Relaxed structures: P4/nmm PbBrF(001) on Fd-3m Si(110)

6 cells of PbBrF(001) on 5 of Si(110), with [120] along [1-11]; the film is strained by +2.9% and −3.0% in the plane and +0.6% along its normal. The learned potential PET-MAD placed the film on the substrate, for up to three pairs of terminations. DFT then relaxed up to 6 Å on each side of the interface, with the rest of the substrate held and the rest of the film rigid, and the same atoms of each slab alone.

The interface (36 Br, 36 F, 10 H, 36 Pb and 120 Si atoms), relaxed in r2SCAN+rVV10:
238
Lattice="-7.6806 5.431 0 -3.8403 -10.862 0 0 0 60.48" pbc="T T F"
H -3.832 -8.639 7.328
H -9.589 -6.282 7.328
H -5.749 -6.282 7.328
H -7.672 -3.208 7.328
H -3.832 -3.208 7.328
H -9.589 -0.851 7.328
H -5.749 -0.851 7.328
H -1.909 -0.851 7.328
H -7.672 2.223 7.328
H -3.832 2.223 7.328
Si -3.832 -9.507 8.545
Si -9.593 -5.411 8.544
Si -5.753 -5.411 8.544
Si -1.913 -5.411 8.544
Si -7.672 -4.076 8.545
Si -3.832 -4.076 8.545
Si -5.753 0.02 8.544
Si -1.913 0.02 8.544
Si -7.672 1.355 8.545
Si -3.832 1.355 8.545
Si -7.675 -8.139 10.444
Si -3.834 -8.139 10.444
Si -9.594 -6.785 10.443
Si -5.754 -6.785 10.443
Si -7.675 -2.708 10.444
Si -3.834 -2.708 10.444
Si -9.594 -1.354 10.443
Si -5.754 -1.354 10.443
Si -1.913 -1.354 10.443
Si -7.675 2.723 10.444
Si -3.836 -9.503 12.357
Si -9.598 -5.427 12.358
Si -5.758 -5.427 12.358
Si -1.918 -5.427 12.358
Si -7.677 -4.072 12.357
Si -3.836 -4.072 12.357
Si -5.758 0.004 12.358
Si -1.918 0.004 12.358
Si -7.677 1.359 12.357
Si -3.836 1.359 12.357
Si -3.84 -8.147 14.271
Si -5.76 -6.789 14.271
Si -7.681 -2.716 14.271
Si -3.84 -2.716 14.271
Si -9.601 -1.358 14.271
Si -5.76 -1.358 14.271
Si -1.92 -1.358 14.271
Si -7.681 2.716 14.271
Si -3.84 2.716 14.271
Si -5.76 4.073 14.271
Si -3.84 -9.504 16.191
Si -9.601 -5.431 16.191
Si -5.76 -5.431 16.191
Si -1.92 -5.431 16.191
Si -7.681 -4.073 16.191
Si -3.84 -4.073 16.191
Si -5.76 0 16.191
Si -1.92 0 16.191
Si -7.681 1.358 16.191
Si -3.84 1.358 16.191
Si -3.84 -8.147 18.112
Si -5.76 -6.789 18.112
Si -7.681 -2.716 18.112
Si -3.84 -2.716 18.112
Si -9.601 -1.358 18.112
Si -5.76 -1.358 18.112
Si -1.92 -1.358 18.112
Si -7.681 2.716 18.112
Si -3.84 2.715 18.112
Si -5.76 4.073 18.112
Si -3.84 -9.504 20.032
Si -9.601 -5.431 20.032
Si -5.76 -5.431 20.032
Si -1.92 -5.431 20.032
Si -7.681 -4.073 20.032
Si -3.84 -4.073 20.032
Si -5.76 0 20.032
Si -1.92 0 20.032
Si -7.681 1.358 20.032
Si -3.84 1.358 20.032
Si -3.84 -8.147 21.952
Si -5.76 -6.789 21.952
Si -7.681 -2.716 21.952
Si -3.84 -2.716 21.952
Si -9.601 -1.358 21.952
Si -5.76 -1.358 21.952
Si -1.92 -1.358 21.952
Si -7.681 2.716 21.952
Si -3.84 2.715 21.952
Si -5.76 4.073 21.952
Si -3.84 -9.504 23.872
Si -9.601 -5.431 23.872
Si -5.76 -5.431 23.872
Si -1.92 -5.431 23.872
Si -7.681 -4.073 23.872
Si -3.84 -4.073 23.872
Si -5.76 0 23.872
Si -1.92 0 23.872
Si -7.681 1.358 23.872
Si -3.84 1.358 23.872
Si -3.843 -8.133 25.794
Si -9.597 -6.78 25.802
Si -5.782 -6.785 25.813
Si -7.67 -2.72 25.82
Si -3.843 -2.704 25.764
Si -9.586 -1.365 25.78
Si -5.758 -1.352 25.811
Si -1.915 -1.359 25.786
Si -7.67 2.708 25.797
Si -3.853 2.71 25.794
Si -3.841 -9.588 27.644
Si -5.767 -5.37 27.73
Si -1.918 -5.412 27.66
Si -3.817 -4.056 27.667
Si -1.913 -0.079 27.749
Si -7.643 1.346 27.73
Si -3.821 1.293 27.68
Si -9.596 -5.474 27.762
Si -7.733 -4.046 27.8
Si -5.734 -0.049 27.781
Si -7.686 3.044 29.345
Si -4.045 2.854 29.405
Si -3.767 -8.129 29.451
Si -5.792 -6.961 29.473
Si -3.68 -2.772 29.58
Si -7.703 -2.426 29.563
Si -5.61 -1.384 29.748
Si -9.707 -1.15 29.69
Si -1.928 -1.177 29.819
Si -9.621 -6.533 29.872
Br -7.771 1.51 31.355
Br -3.756 -9.323 31.485
Pb -2.978 -4.625 31.581
Br -4.136 1.805 31.57
Br -5.66 -6.104 31.676
Br -7.634 -3.186 31.889
Pb -5.845 -0.616 32.465
Br -3.11 -1.389 33.013
Pb -8.094 -5.701 33.804
Pb -10.043 -1.839 33.829
Pb -2.173 1.508 33.926
Pb -7.856 3.327 33.931
F -9.043 -3.841 34.918
F -7.034 -7.464 34.973
F -6.364 -4.845 35.012
F -8.176 -1.157 35.01
F -4.134 -8.317 35.085
F -1.863 -3.1 35.11
F -5.377 -2.111 35.056
F -1.033 -0.199 35.15
F -4.064 0.802 35.102
F -6.938 1.637 35.148
F -9.832 -6.565 35.166
F -3.2 -5.694 35.258
Pb -3.47 -1.382 36.095
Pb -7.055 -2.924 36.402
Pb -5.097 -6.464 36.63
Pb -8.883 0.624 36.613
Pb -5.111 2.351 36.695
Pb -10.91 -4.791 36.871
Br -7.973 -5.692 37.789
Br -4.133 -3.881 37.789
Br -9.893 -2.071 37.789
Br -6.053 -0.261 37.789
Br -2.213 1.55 37.789
Br -7.973 3.36 37.789
Br -5.093 -6.596 40.069
Br -10.853 -4.786 40.069
Br -7.013 -2.975 40.069
Br -3.172 -1.165 40.069
Br -8.933 0.645 40.069
Br -5.093 2.456 40.069
Pb -7.974 -5.692 41.271
Pb -4.134 -3.882 41.271
Pb -9.894 -2.072 41.271
Pb -6.054 -0.261 41.271
Pb -2.214 1.549 41.271
Pb -7.974 3.359 41.271
F -4.132 -8.408 42.722
F -7.015 -7.502 42.734
F -3.175 -5.691 42.734
F -6.053 -4.787 42.722
F -8.935 -3.881 42.734
F -2.212 -2.977 42.722
F -5.095 -2.071 42.734
F -7.973 -1.166 42.722
F -1.255 -0.26 42.734
F -4.132 0.644 42.722
F -7.015 1.55 42.734
F -6.053 4.264 42.722
Pb -5.091 -6.593 44.182
Pb -10.851 -4.783 44.182
Pb -7.011 -2.973 44.182
Pb -3.171 -1.162 44.182
Pb -8.931 0.648 44.182
Pb -5.091 2.459 44.182
Br -7.973 -5.692 45.387
Br -4.133 -3.881 45.387
Br -9.893 -2.071 45.387
Br -6.053 -0.261 45.387
Br -2.213 1.55 45.387
Br -7.973 3.36 45.387
Br -5.093 -6.596 47.666
Br -10.853 -4.786 47.666
Br -7.013 -2.975 47.666
Br -3.172 -1.165 47.666
Br -8.933 0.645 47.666
Br -5.093 2.456 47.666
Pb -7.975 -5.691 48.881
Pb -4.135 -3.881 48.881
Pb -9.895 -2.071 48.881
Pb -6.055 -0.26 48.881
Pb -2.215 1.55 48.881
Pb -7.975 3.36 48.881
F -4.132 -8.404 50.339
F -7.009 -7.499 50.348
F -3.169 -5.688 50.348
F -6.052 -4.784 50.339
F -8.929 -3.878 50.348
F -2.212 -2.973 50.339
F -5.089 -2.068 50.348
F -7.972 -1.163 50.339
F -1.249 -0.257 50.348
F -4.132 0.647 50.339
F -7.009 1.553 50.348
F -6.052 4.268 50.339
Pb -5.098 -6.588 51.807
Pb -10.859 -4.778 51.807
Pb -7.019 -2.968 51.807
Pb -3.178 -1.157 51.807
Pb -8.939 0.653 51.807
Pb -5.098 2.463 51.807
Br -7.962 -5.691 53.097
Br -4.122 -3.881 53.097
Br -9.882 -2.071 53.097
Br -6.042 -0.26 53.097
Br -2.202 1.55 53.097
Br -7.962 3.36 53.097

The strained slab of P4/nmm PbBrF(001) alone (36 Br, 36 F and 36 Pb atoms), relaxed in r2SCAN+rVV10:
108
Lattice="-7.6806 5.431 0 -3.8403 -10.862 0 0 0 34.56" pbc="T T F"
Br -5.057 -6.627 6.957
Br -10.819 -4.815 6.957
Br -6.978 -3.005 6.959
Br -3.138 -1.192 6.96
Br -8.896 0.612 6.96
Br -5.056 2.425 6.957
Pb -7.971 -5.716 8.232
Pb -4.13 -3.905 8.231
Pb -9.892 -2.096 8.232
Pb -6.05 -0.286 8.231
Pb -2.209 1.525 8.232
Pb -7.971 3.335 8.23
F -4.108 -8.432 9.672
F -6.992 -7.529 9.681
F -3.152 -5.719 9.683
F -6.027 -4.81 9.673
F -8.914 -3.907 9.684
F -2.188 -2.999 9.675
F -5.072 -2.098 9.683
F -7.948 -1.19 9.67
F -1.232 -0.288 9.682
F -4.108 0.62 9.669
F -6.992 1.521 9.68
F -6.029 4.241 9.673
Pb -5.075 -6.623 11.128
Pb -10.837 -4.812 11.129
Pb -6.995 -3.001 11.128
Pb -3.156 -1.19 11.128
Pb -8.914 0.619 11.128
Pb -5.075 2.428 11.127
Br -7.951 -5.718 12.34
Br -4.11 -3.907 12.34
Br -9.871 -2.097 12.34
Br -6.03 -0.287 12.34
Br -2.19 1.524 12.34
Br -7.951 3.334 12.34
Br -5.07 -6.622 14.62
Br -10.831 -4.811 14.62
Br -6.99 -3.001 14.62
Br -3.15 -1.191 14.62
Br -8.91 0.62 14.62
Br -5.07 2.43 14.62
Pb -7.952 -5.718 15.822
Pb -4.111 -3.908 15.822
Pb -9.872 -2.097 15.822
Pb -6.031 -0.287 15.822
Pb -2.191 1.524 15.822
Pb -7.952 3.334 15.822
F -4.11 -8.434 17.273
F -6.992 -7.528 17.285
F -3.152 -5.717 17.285
F -6.03 -4.813 17.273
F -8.913 -3.907 17.285
F -2.19 -3.003 17.273
F -5.072 -2.096 17.285
F -7.95 -1.192 17.273
F -1.232 -0.286 17.285
F -4.11 0.618 17.273
F -6.992 1.524 17.285
F -6.03 4.239 17.273
Pb -5.069 -6.619 18.733
Pb -10.829 -4.809 18.733
Pb -6.989 -2.998 18.733
Pb -3.148 -1.188 18.733
Pb -8.909 0.622 18.733
Pb -5.069 2.433 18.733
Br -7.951 -5.718 19.938
Br -4.11 -3.907 19.938
Br -9.871 -2.097 19.938
Br -6.03 -0.287 19.938
Br -2.19 1.524 19.938
Br -7.951 3.334 19.938
Br -5.07 -6.622 22.217
Br -10.831 -4.811 22.217
Br -6.99 -3.001 22.217
Br -3.15 -1.191 22.217
Br -8.91 0.62 22.217
Br -5.07 2.43 22.217
Pb -7.953 -5.717 23.432
Pb -4.112 -3.907 23.432
Pb -9.873 -2.096 23.432
Pb -6.033 -0.286 23.432
Pb -2.192 1.524 23.432
Pb -7.953 3.335 23.432
F -4.11 -8.43 24.89
F -6.987 -7.524 24.899
F -3.146 -5.714 24.899
F -6.03 -4.809 24.89
F -8.907 -3.904 24.899
F -2.189 -2.999 24.89
F -5.067 -2.093 24.899
F -7.95 -1.189 24.89
F -1.226 -0.283 24.899
F -4.11 0.622 24.89
F -6.987 1.527 24.899
F -6.03 4.242 24.89
Pb -5.076 -6.614 26.358
Pb -10.836 -4.804 26.358
Pb -6.996 -2.993 26.358
Pb -3.156 -1.183 26.358
Pb -8.916 0.627 26.358
Pb -5.076 2.438 26.358
Br -7.939 -5.717 27.648
Br -4.099 -3.907 27.648
Br -9.86 -2.096 27.648
Br -6.019 -0.286 27.648
Br -2.179 1.524 27.648
Br -7.939 3.335 27.648
